Relaxed surfaces of HfNb2C3 (Immm)

Miller indices refer to the conventional cell with roughly a = 3.2 Å, b = 9.6 Å, c = 4.5 Å. A slab's termination, or an adsorbate's site, needn't be the most stable one. Unless it was free, the lattice is the bulk crystal's, which may come from another functional.

A (001) slab (12 C, 4 Hf and 8 Nb atoms), relaxed in r2SCAN:
24
Lattice="3.2039 0 0 0 9.6071 0 0 0 21.7937" pbc="T T F"
Hf 0 0 7.538
C 1.602 1.644 7.493
C 1.602 4.804 7.487
C 1.602 7.963 7.493
Nb 0 3.22 7.666
Nb 0 6.387 7.666
C 0 0 9.697
C 0 3.193 9.723
C 0 6.414 9.723
Nb 1.602 1.573 9.809
Hf 1.602 4.804 9.825
Nb 1.602 8.034 9.809
Hf 0 0 11.968
Nb 0 3.231 11.984
Nb 0 6.376 11.984
C 1.602 1.61 12.071
C 1.602 4.804 12.096
C 1.602 7.997 12.071
Nb 1.602 1.584 14.127
Nb 1.602 8.023 14.127
C 0 0 14.307
C 0 3.159 14.301
Hf 1.602 4.804 14.256
C 0 6.448 14.301

A (001) slab with H added as an adsorbate (24 C, 1 H, 8 Hf and 16 Nb atoms), relaxed in r2SCAN with the first 24 atoms held:
49
Lattice="6.4079 0 0 0 9.6071 0 0 0 21.7937" pbc="T T F"
C 1.602 1.644 6.243
C 4.806 1.644 6.243
C 1.602 4.804 6.237
C 4.806 4.804 6.237
C 1.602 7.963 6.243
C 4.806 7.963 6.243
Hf 0 0 6.288
Hf 3.204 0 6.288
Nb 0 3.22 6.416
Nb 3.204 3.22 6.416
Nb 0 6.387 6.416
Nb 3.204 6.387 6.416
C 0 0 8.447
C 3.204 0 8.447
C 0 3.193 8.473
C 3.204 3.193 8.473
C 0 6.414 8.473
C 3.204 6.414 8.473
Nb 1.602 1.573 8.559
Nb 4.806 1.573 8.559
Hf 1.602 4.804 8.575
Hf 4.806 4.804 8.575
Nb 1.602 8.034 8.559
Nb 4.806 8.034 8.559
Hf 0 0 10.722
Hf 3.204 0 10.709
Nb 0 3.23 10.724
Nb 3.204 3.23 10.721
Nb 0 6.377 10.724
Nb 3.204 6.378 10.722
C 1.599 1.609 10.812
C 4.808 1.609 10.811
C 1.602 4.804 10.842
C 4.806 4.804 10.842
C 1.6 7.998 10.812
C 4.808 7.998 10.812
Nb 1.637 7.982 12.85
Nb 1.638 1.626 12.85
Nb 4.769 1.625 12.85
Nb 4.769 7.982 12.85
Hf 1.596 4.804 13
Hf 4.812 4.804 13
C 3.203 0 13.057
C 0 3.169 13.052
C 3.204 3.158 13.067
C 0 6.44 13.052
C 3.204 6.451 13.066
C 0 0.001 13.171
H 0.002 9.603 14.287

A (130) slab (12 C, 4 Hf and 8 Nb atoms), relaxed in r2SCAN:
24
Lattice="4.5291 0 0 -2.2646 6.7949 0 0 0 21.8219" pbc="T T F"
C 2.265 0.021 7.526
C 0 2.222 7.502
C 2.265 4.532 7.488
Hf 0 4.526 7.559
Nb 0 0.004 7.672
Nb 2.265 2.24 7.676
C 2.265 2.259 9.725
C 0 4.538 9.736
C 2.265 6.786 9.73
Hf 0 2.293 9.833
Nb 2.265 4.534 9.816
Nb 0 6.743 9.834
Nb 2.265 2.318 11.987
Nb 0 4.527 12.006
Hf 2.265 6.768 11.989
C 2.265 0.007 12.096
C 0 2.275 12.092
C 2.265 4.523 12.086
Nb 2.265 0.027 14.146
Nb 0 2.262 14.15
C 0 0.044 14.319
C 2.265 2.245 14.295
C 0 4.529 14.334
Hf 2.265 4.535 14.263

A (130) slab with H added as an adsorbate (24 C, 1 H, 8 Hf and 16 Nb atoms), relaxed in r2SCAN with the first 24 atoms held:
49
Lattice="2.2646 6.7949 0 -9.0582 0 0 0 0 21.8219" pbc="T T F"
C -6.794 4.532 6.238
C -2.265 4.532 6.238
C -6.794 0.021 6.276
C -2.265 0.021 6.276
C -4.529 2.222 6.252
C 0 2.222 6.252
Hf -4.529 4.526 6.309
Hf 0 4.526 6.309
Nb -4.529 0.004 6.422
Nb 0 0.004 6.422
Nb -6.794 2.24 6.426
Nb -2.265 2.24 6.426
C -6.794 2.259 8.475
C -2.265 2.259 8.475
C -4.529 4.538 8.486
C 0 4.538 8.486
C -6.794 6.786 8.48
C -2.265 6.786 8.48
Hf -4.529 2.293 8.583
Hf 0 2.293 8.583
Nb -6.794 4.534 8.566
Nb -2.265 4.534 8.566
Nb -4.529 6.743 8.584
Nb 0 6.743 8.584
Nb -6.793 2.322 10.726
Nb -2.266 2.325 10.727
Nb -4.517 4.524 10.747
Hf -2.263 6.77 10.728
C -4.528 2.275 10.831
C 0 2.268 10.836
C -6.793 4.529 10.839
C -2.265 4.526 10.832
Nb -0.01 4.512 10.756
Hf -6.794 6.769 10.753
C -6.788 0.012 10.851
C -2.269 0.007 10.852
Nb -6.72 0.027 12.882
Nb -2.335 0.024 12.884
Nb -4.523 2.282 12.891
Nb -0.005 2.321 12.886
Hf -6.785 4.504 12.989
Hf -2.27 4.523 13.005
C -4.529 0.04 13.072
C -2.272 2.249 13.051
C -6.785 2.251 13.051
C -4.523 4.525 13.094
C -0.005 4.522 13.104
C 0.001 0.038 13.153
H -6.786 6.657 14.258
